Relaxed structures from a DFT study of benzene adsorbed on amorphous SiO2 with 4.1 Si-CH3 per nm²

They can include metastable forms and reference structures, such as a clean host or a free molecule. Learned potentials proposed many of the starting structures, and made any amorphous part.

A slab (C12H30O54Si29), relaxed in r2SCAN+rVV10 with the first 34 atoms held:
125
Lattice="12.0481 0 0 -0.1842 12.0409 0 0 0 32" pbc="T T F"
H 6.495 8.504 5
H 1.397 2.37 5.221
H 5.891 4.253 5.189
H 11.44 11.547 5.236
O 0.269 11.591 5.618
O 0.771 2.226 5.933
O 8.161 3.645 6.092
H 10.633 4.226 6.212
Si 6.606 3.958 6.436
Si 6.571 8.685 6.449
Si 0.771 0.764 6.654
O 7.192 10.182 6.744
H 2.94 4.14 6.884
Si 9.444 3.98 7.027
O 5.941 2.668 7.147
O 7.549 7.546 7.092
O 5.076 8.57 7.086
O 2.237 0.405 7.21
O 6.488 5.182 7.481
O 9.145 0.083 7.704
O 11.695 0.874 7.784
O 9.067 5.368 7.81
O 3.884 10.753 7.875
O 9.703 2.679 7.951
Si 7.654 6.183 7.968
Si 7.948 10.878 8
Si 3.326 0.06 8.346
Si 10.2 1.178 8.301
Si 4.285 9.267 8.312
O 8.806 9.659 8.647
O 2.967 8.441 8.835
O 6.863 11.426 9.101
O 5.329 9.28 9.562
O 2.308 11.819 9.685
Si 2.995 4.304 8.334
O 2.987 5.897 8.487
O 4.468 1.164 8.659
Si 5.356 2.518 8.666
O 4.363 3.743 8.988
O 1.773 3.621 9.155
O 7.331 6.45 9.53
Si 2.844 7.033 9.596
O 6.506 2.619 9.821
O 10.333 1.085 9.9
Si 9.22 9.483 10.205
O 1.415 6.83 10.337
O 10.698 10.045 10.449
O 11.7 3.278 10.567
O 4.141 7.032 10.588
Si 1.27 3.343 10.672
O 9.041 7.971 10.715
Si 7.105 11.457 10.711
O 9.013 3.144 10.811
Si 10.436 2.337 10.927
Si 4.981 8.4 10.916
Si 7.572 2.406 11.028
Si 7.703 7.085 10.967
Si 2.019 0.322 11.127
O 7.928 0.839 11.065
O 8.197 10.351 11.094
O 1.963 1.956 11.199
O 0.336 11.855 11.355
O 6.42 7.958 11.513
O 1.652 4.603 11.653
O 5.882 11.229 11.744
Si 1.174 6.163 11.805
O 3.975 9.258 11.849
Si 11.452 10.612 11.758
O 8.054 5.998 12.088
O 0.331 9.365 12.206
O 2.794 11.676 12.246
O 10.737 1.781 12.399
O 7.06 2.724 12.539
O 11.733 6.208 12.453
H 4.105 2.801 12.66
O 1.966 7.212 12.788
Si 3.387 10.317 12.928
O 10.414 11.206 12.871
H 4.254 5.232 13.088
H 10.407 4.326 13.16
H 8.915 3.479 13.271
Si 1.173 8.554 13.327
Si 6.003 11.195 13.405
Si 10.33 0.67 13.507
C 3.864 3.193 13.641
Si 8.586 5.862 13.636
C 9.489 4.256 13.743
H 7.114 9.071 13.685
H 8.317 10.348 13.717
O 6.23 0.672 13.933
O 8.773 0.987 13.863
Si 7.357 1.822 13.906
C 3.955 4.558 13.884
O 2.276 9.59 13.863
O 4.565 10.68 13.944
Si 11.334 6.653 14.012
O 9.747 6.985 13.985
C 7.314 10.082 14.04
O 0.086 8.037 14.4
H 3.416 1.263 14.463
H 6.367 5.416 14.594
H 6.754 7.135 14.632
H 0.39 0.75 14.741
C 3.469 2.328 14.655
H 9.748 3.955 14.755
H 0.002 4.407 14.832
C 7.166 6.134 14.779
C 11.382 0.851 15.003
C 3.661 5.06 15.148
H 7.279 10.077 15.132
C 11.927 5.406 15.246
H 3.736 6.125 15.337
H 11.244 1.828 15.47
C 7.132 2.762 15.467
H 6.129 3.194 15.485
H 0.854 5.732 15.611
H 11.146 0.083 15.742
H 7.853 3.547 15.665
H 7.468 6.049 15.825
C 3.174 2.829 15.919
H 11.259 5.341 16.108
C 3.276 4.194 16.167
H 7.184 2.034 16.281
H 2.873 2.154 16.712
H 3.051 4.583 17.153

A slab (C12H30O54Si29), relaxed in r2SCAN+rVV10 with the first 34 atoms held:
125
Lattice="12.0481 0 0 -0.1842 12.0409 0 0 0 32" pbc="T T F"
H 6.495 8.504 5
H 1.397 2.37 5.221
H 5.891 4.253 5.189
H 11.44 11.547 5.236
O 0.269 11.591 5.618
O 0.771 2.226 5.933
O 8.161 3.645 6.092
H 10.633 4.226 6.212
Si 6.606 3.958 6.436
Si 6.571 8.685 6.449
Si 0.771 0.764 6.654
O 7.192 10.182 6.744
H 2.94 4.14 6.884
Si 9.444 3.98 7.027
O 5.941 2.668 7.147
O 7.549 7.546 7.092
O 5.076 8.57 7.086
O 2.237 0.405 7.21
O 6.488 5.182 7.481
O 9.145 0.083 7.704
O 11.695 0.874 7.784
O 9.067 5.368 7.81
O 3.884 10.753 7.875
O 9.703 2.679 7.951
Si 7.654 6.183 7.968
Si 7.948 10.878 8
Si 3.326 0.06 8.346
Si 10.2 1.178 8.301
Si 4.285 9.267 8.312
O 8.806 9.659 8.647
O 2.967 8.441 8.835
O 6.863 11.426 9.101
O 5.329 9.28 9.562
O 2.308 11.819 9.685
Si 2.995 4.305 8.334
O 2.987 5.898 8.487
O 4.468 1.165 8.659
Si 5.355 2.518 8.666
O 4.363 3.743 8.988
O 1.772 3.624 9.154
O 7.329 6.451 9.529
Si 2.843 7.033 9.597
O 6.505 2.62 9.822
O 10.332 1.085 9.9
Si 9.22 9.483 10.205
O 1.414 6.831 10.338
O 10.697 10.046 10.448
O 11.698 3.28 10.564
O 4.14 7.032 10.589
Si 1.268 3.344 10.671
O 9.04 7.971 10.715
Si 7.105 11.456 10.711
O 9.012 3.145 10.811
Si 10.436 2.338 10.926
Si 4.98 8.4 10.916
Si 7.572 2.406 11.028
Si 7.701 7.085 10.966
Si 2.018 0.324 11.126
O 7.928 0.839 11.064
O 8.197 10.351 11.094
O 1.96 1.957 11.196
O 0.335 11.855 11.355
O 6.419 7.958 11.513
O 1.646 4.604 11.654
O 5.882 11.229 11.744
Si 1.172 6.164 11.806
O 3.973 9.259 11.847
Si 11.452 10.613 11.757
O 8.051 5.996 12.085
O 0.332 9.366 12.202
O 2.794 11.68 12.246
O 10.739 1.783 12.398
O 7.061 2.723 12.539
O 11.73 6.21 12.454
H 4.166 2.527 12.698
O 1.964 7.213 12.789
H 4.357 4.988 12.871
Si 3.386 10.319 12.927
O 10.415 11.207 12.871
H 10.408 4.329 13.164
H 8.915 3.482 13.269
Si 1.171 8.556 13.325
Si 6.004 11.192 13.405
Si 10.332 0.672 13.506
C 3.898 3.027 13.62
Si 8.583 5.864 13.633
C 9.487 4.259 13.743
C 4.012 4.409 13.721
H 7.118 9.067 13.68
H 8.318 10.347 13.719
O 6.234 0.668 13.936
O 8.776 0.988 13.862
Si 7.359 1.82 13.907
O 2.275 9.592 13.861
O 4.565 10.678 13.944
Si 11.327 6.66 14.011
O 9.74 6.991 13.979
C 7.315 10.078 14.038
O 0.082 8.043 14.398
H 3.379 1.204 14.625
H 6.364 5.412 14.588
H 6.745 7.132 14.624
H 0.393 0.755 14.737
C 3.448 2.282 14.705
H 9.743 3.957 14.756
H 0.002 4.42 14.843
C 7.16 6.133 14.773
C 3.682 5.047 14.912
C 11.385 0.853 15.001
H 3.77 6.125 14.989
H 7.278 10.069 15.13
C 11.911 5.418 15.255
H 11.246 1.831 15.467
C 7.132 2.761 15.468
H 6.124 3.182 15.488
H 0.828 5.754 15.635
H 11.152 0.085 15.741
H 7.845 3.554 15.662
H 7.46 6.052 15.82
C 3.121 2.92 15.897
C 3.245 4.302 16.002
H 11.228 5.347 16.104
H 7.195 2.034 16.282
H 2.779 2.34 16.746
H 2.998 4.798 16.934

A slab (C12H30O54Si29), relaxed in r2SCAN+rVV10 with the first 34 atoms held:
125
Lattice="12.0481 0 0 -0.1842 12.0409 0 0 0 32" pbc="T T F"
H 6.495 8.504 5
H 1.397 2.37 5.221
H 5.891 4.253 5.189
H 11.44 11.547 5.236
O 0.269 11.591 5.618
O 0.771 2.226 5.933
O 8.161 3.645 6.092
H 10.633 4.226 6.212
Si 6.606 3.958 6.436
Si 6.571 8.685 6.449
Si 0.771 0.764 6.654
O 7.192 10.182 6.744
H 2.94 4.14 6.884
Si 9.444 3.98 7.027
O 5.941 2.668 7.147
O 7.549 7.546 7.092
O 5.076 8.57 7.086
O 2.237 0.405 7.21
O 6.488 5.182 7.481
O 9.145 0.083 7.704
O 11.695 0.874 7.784
O 9.067 5.368 7.81
O 3.884 10.753 7.875
O 9.703 2.679 7.951
Si 7.654 6.183 7.968
Si 7.948 10.878 8
Si 3.326 0.06 8.346
Si 10.2 1.178 8.301
Si 4.285 9.267 8.312
O 8.806 9.659 8.647
O 2.967 8.441 8.835
O 6.863 11.426 9.101
O 5.329 9.28 9.562
O 2.308 11.819 9.685
Si 2.994 4.305 8.334
O 2.986 5.898 8.487
O 4.468 1.165 8.659
Si 5.355 2.518 8.666
O 4.363 3.743 8.988
O 1.772 3.623 9.154
O 7.33 6.451 9.529
Si 2.844 7.033 9.597
O 6.505 2.62 9.821
O 10.332 1.085 9.9
Si 9.22 9.483 10.205
O 1.414 6.831 10.338
O 10.697 10.046 10.447
O 11.699 3.279 10.565
O 4.14 7.032 10.589
Si 1.268 3.344 10.671
O 9.04 7.971 10.715
Si 7.104 11.457 10.711
O 9.012 3.144 10.811
Si 10.436 2.338 10.926
Si 4.98 8.4 10.916
Si 7.571 2.406 11.028
Si 7.702 7.085 10.966
Si 2.018 0.323 11.126
O 7.927 0.839 11.064
O 8.197 10.352 11.094
O 1.961 1.957 11.197
O 0.336 11.855 11.355
O 6.419 7.958 11.513
O 1.648 4.603 11.654
O 5.882 11.228 11.744
Si 1.172 6.163 11.806
O 3.973 9.259 11.847
Si 11.452 10.613 11.757
O 8.052 5.996 12.084
O 0.331 9.365 12.203
O 2.795 11.679 12.246
O 10.738 1.782 12.398
O 7.06 2.724 12.539
O 11.731 6.209 12.454
H 4.144 2.589 12.704
O 1.964 7.212 12.789
H 4.315 5.046 12.944
Si 3.386 10.318 12.927
O 10.414 11.206 12.871
H 10.407 4.328 13.164
H 8.914 3.48 13.27
Si 1.171 8.555 13.325
Si 6.003 11.193 13.405
Si 10.331 0.671 13.506
C 3.882 3.06 13.643
Si 8.582 5.863 13.633
C 9.487 4.258 13.744
H 7.116 9.068 13.682
H 8.318 10.347 13.718
C 3.985 4.44 13.782
O 6.232 0.669 13.934
O 8.774 0.987 13.861
Si 7.358 1.821 13.906
O 2.274 9.592 13.862
O 4.565 10.678 13.944
Si 11.328 6.658 14.011
O 9.741 6.989 13.981
C 7.315 10.08 14.039
O 0.082 8.042 14.398
H 3.39 1.205 14.602
H 6.363 5.411 14.585
H 6.743 7.131 14.621
H 0.39 0.752 14.74
C 3.451 2.282 14.712
H 9.743 3.957 14.757
H 0.002 4.417 14.841
C 7.158 6.132 14.771
C 11.382 0.852 15.002
C 3.665 5.042 14.994
H 3.746 6.118 15.1
H 7.278 10.072 15.131
C 11.913 5.416 15.254
H 11.243 1.83 15.468
C 7.132 2.76 15.468
H 6.124 3.18 15.49
H 0.832 5.749 15.632
H 11.147 0.084 15.742
H 7.845 3.554 15.661
H 7.457 6.051 15.819
C 3.131 2.884 15.924
C 3.244 4.263 16.067
H 11.233 5.345 16.105
H 7.197 2.033 16.282
H 2.803 2.276 16.76
H 3.001 4.731 17.014

A slab (C12H30O54Si29), relaxed in r2SCAN+rVV10 with the first 34 atoms held:
125
Lattice="12.0481 0 0 -0.1842 12.0409 0 0 0 32" pbc="T T F"
H 6.495 8.504 5
H 1.397 2.37 5.221
H 5.891 4.253 5.189
H 11.44 11.547 5.236
O 0.269 11.591 5.618
O 0.771 2.226 5.933
O 8.161 3.645 6.092
H 10.633 4.226 6.212
Si 6.606 3.958 6.436
Si 6.571 8.685 6.449
Si 0.771 0.764 6.654
O 7.192 10.182 6.744
H 2.94 4.14 6.884
Si 9.444 3.98 7.027
O 5.941 2.668 7.147
O 7.549 7.546 7.092
O 5.076 8.57 7.086
O 2.237 0.405 7.21
O 6.488 5.182 7.481
O 9.145 0.083 7.704
O 11.695 0.874 7.784
O 9.067 5.368 7.81
O 3.884 10.753 7.875
O 9.703 2.679 7.951
Si 7.654 6.183 7.968
Si 7.948 10.878 8
Si 3.326 0.06 8.346
Si 10.2 1.178 8.301
Si 4.285 9.267 8.312
O 8.806 9.659 8.647
O 2.967 8.441 8.835
O 6.863 11.426 9.101
O 5.329 9.28 9.562
O 2.308 11.819 9.685
Si 2.994 4.301 8.334
O 2.977 5.894 8.489
O 4.468 1.165 8.658
Si 5.356 2.518 8.667
O 4.365 3.745 8.987
O 1.775 3.61 9.154
O 7.332 6.45 9.529
Si 2.842 7.033 9.596
O 6.506 2.619 9.822
O 10.332 1.086 9.901
Si 9.222 9.483 10.204
O 1.411 6.836 10.336
O 10.7 10.049 10.444
O 11.701 3.275 10.569
O 4.141 7.029 10.585
Si 1.271 3.339 10.673
O 9.043 7.971 10.714
Si 7.105 11.453 10.712
O 9.01 3.141 10.821
Si 10.436 2.336 10.929
Si 4.981 8.396 10.914
Si 7.568 2.402 11.032
Si 7.705 7.085 10.966
Si 2.024 0.321 11.129
O 7.927 0.836 11.064
O 8.199 10.35 11.094
O 1.968 1.956 11.209
O 0.343 11.85 11.361
O 6.421 7.955 11.511
O 1.651 4.605 11.648
O 5.886 11.223 11.748
Si 1.169 6.164 11.801
O 3.974 9.252 11.848
Si 11.453 10.61 11.757
O 8.06 5.997 12.084
O 0.322 9.356 12.206
O 2.803 11.674 12.245
O 10.743 1.778 12.4
O 11.729 6.206 12.45
O 7.048 2.712 12.543
H 4.11 4.158 12.745
O 1.962 7.21 12.787
Si 3.389 10.312 12.929
O 10.414 11.203 12.869
H 10.402 4.316 13.154
H 8.911 3.468 13.275
Si 1.168 8.551 13.326
Si 6.009 11.179 13.41
Si 10.332 0.666 13.506
H 3.747 1.823 13.483
Si 8.586 5.854 13.634
C 9.486 4.248 13.741
H 7.14 9.058 13.657
H 8.326 10.348 13.731
C 3.865 3.948 13.779
O 6.237 0.653 13.948
O 8.774 0.982 13.855
Si 7.356 1.811 13.91
O 2.271 9.589 13.858
O 4.569 10.664 13.946
Si 11.334 6.646 14.012
O 9.746 6.974 13.992
C 7.323 10.064 14.035
C 3.656 2.636 14.191
H 3.91 6.013 14.368
O 0.085 8.031 14.402
H 6.362 5.402 14.57
H 6.744 7.122 14.616
H 0.387 0.746 14.744
C 3.762 4.99 14.695
H 9.749 3.952 14.754
H -0.01 4.392 14.826
C 7.157 6.122 14.765
C 11.378 0.845 15.005
H 7.277 10.034 15.127
C 11.936 5.395 15.238
H 11.239 1.82 15.475
C 3.352 2.365 15.521
C 7.142 2.749 15.474
H 6.14 3.183 15.501
H 0.874 5.71 15.582
H 11.143 0.074 15.741
H 7.867 3.533 15.67
H 3.203 1.34 15.843
H 7.447 6.036 15.815
C 3.47 4.717 16.027
H 11.284 5.342 16.113
H 7.2 2.018 16.285
C 3.262 3.405 16.441
H 3.402 5.529 16.743
H 3.033 3.194 17.479

A slab (C12H30O54Si29), relaxed in r2SCAN+rVV10 with the first 34 atoms held:
125
Lattice="12.0481 0 0 -0.1842 12.0409 0 0 0 32" pbc="T T F"
H 6.495 8.504 5
H 1.397 2.37 5.221
H 5.891 4.253 5.189
H 11.44 11.547 5.236
O 0.269 11.591 5.618
O 0.771 2.226 5.933
O 8.161 3.645 6.092
H 10.633 4.226 6.212
Si 6.606 3.958 6.436
Si 6.571 8.685 6.449
Si 0.771 0.764 6.654
O 7.192 10.182 6.744
H 2.94 4.14 6.884
Si 9.444 3.98 7.027
O 5.941 2.668 7.147
O 7.549 7.546 7.092
O 5.076 8.57 7.086
O 2.237 0.405 7.21
O 6.488 5.182 7.481
O 9.145 0.083 7.704
O 11.695 0.874 7.784
O 9.067 5.368 7.81
O 3.884 10.753 7.875
O 9.703 2.679 7.951
Si 7.654 6.183 7.968
Si 7.948 10.878 8
Si 3.326 0.06 8.346
Si 10.2 1.178 8.301
Si 4.285 9.267 8.312
O 8.806 9.659 8.647
O 2.967 8.441 8.835
O 6.863 11.426 9.101
O 5.329 9.28 9.562
O 2.308 11.819 9.685
Si 2.986 4.302 8.34
O 2.894 5.887 8.539
O 4.456 1.176 8.656
Si 5.345 2.527 8.657
O 4.376 3.772 8.971
O 1.802 3.56 9.161
O 7.405 6.412 9.55
Si 2.833 7.047 9.633
O 6.507 2.62 9.793
O 10.291 1.039 9.898
Si 9.213 9.55 10.206
O 11.67 3.204 10.428
O 1.417 6.937 10.413
O 10.662 10.156 10.494
O 4.172 7.009 10.566
Si 1.221 3.301 10.651
O 9.118 8.025 10.656
Si 7.071 11.488 10.716
O 9.009 3.159 10.761
Si 10.409 2.321 10.881
Si 5.063 8.341 10.902
Si 7.567 2.431 10.999
Si 7.844 7.075 10.957
Si 2.004 0.287 11.139
O 7.921 0.862 11.079
O 8.132 10.347 11.098
O 1.912 1.928 11.232
O 6.502 7.854 11.493
O 0.343 11.796 11.456
O 1.43 4.609 11.627
O 11.21 6.04 11.713
Si 0.788 6.128 11.681
O 5.826 11.332 11.733
O 4.115 9.192 11.888
Si 11.345 10.655 11.87
O 8.485 6.094 12.073
O 2.792 11.586 12.201
O 10.726 1.831 12.371
O 7.063 2.823 12.487
O -0.012 9.334 12.481
Si 9.962 5.974 12.795
Si 3.388 10.235 12.891
O 10.295 11.32 12.926
O 1.239 7.007 12.979
H 9.343 3.663 13.174
Si 5.917 11.303 13.4
Si 10.277 0.796 13.535
Si 0.931 8.525 13.515
H 7.022 9.17 13.635
C 9.944 4.384 13.714
O 2.271 9.397 13.694
H 8.231 10.448 13.723
O 6.192 0.788 13.935
O 8.738 1.161 13.901
Si 7.306 1.959 13.876
H 10.938 3.965 13.859
O 10.16 7.167 13.901
O 4.491 10.743 13.939
C 7.22 10.176 14.012
H 9.489 4.535 14.693
H 0.344 0.812 14.766
O 0.197 8.396 14.942
C 11.347 1.007 15.015
H 7.238 4.133 15.021
H 7.166 10.147 15.101
C 7.091 3.093 15.311
H 0.306 5.317 15.26
Si 10.994 7.39 15.308
H 11.276 2.026 15.401
H 10.188 10.192 15.515
H 8.238 6.345 15.614
H 6.075 2.994 15.695
H 11.064 0.324 15.818
H 7.406 7.888 15.819
C 11.72 5.822 15.991
H 7.781 2.855 16.121
H 10.976 5.111 16.35
C 7.831 7.038 16.355
C 9.708 9.698 16.354
C 10.069 8.275 16.665
H 0.308 6.095 16.837
H 7.023 6.531 16.885
H 8.605 11.398 16.944
C 8.847 10.358 17.141
C 8.913 7.505 17.338
H 10.881 8.337 17.418
H 9.339 6.615 17.814
C 8.229 9.695 18.277
C 8.276 8.361 18.402
H 7.706 10.296 19.011
H 7.778 7.865 19.228
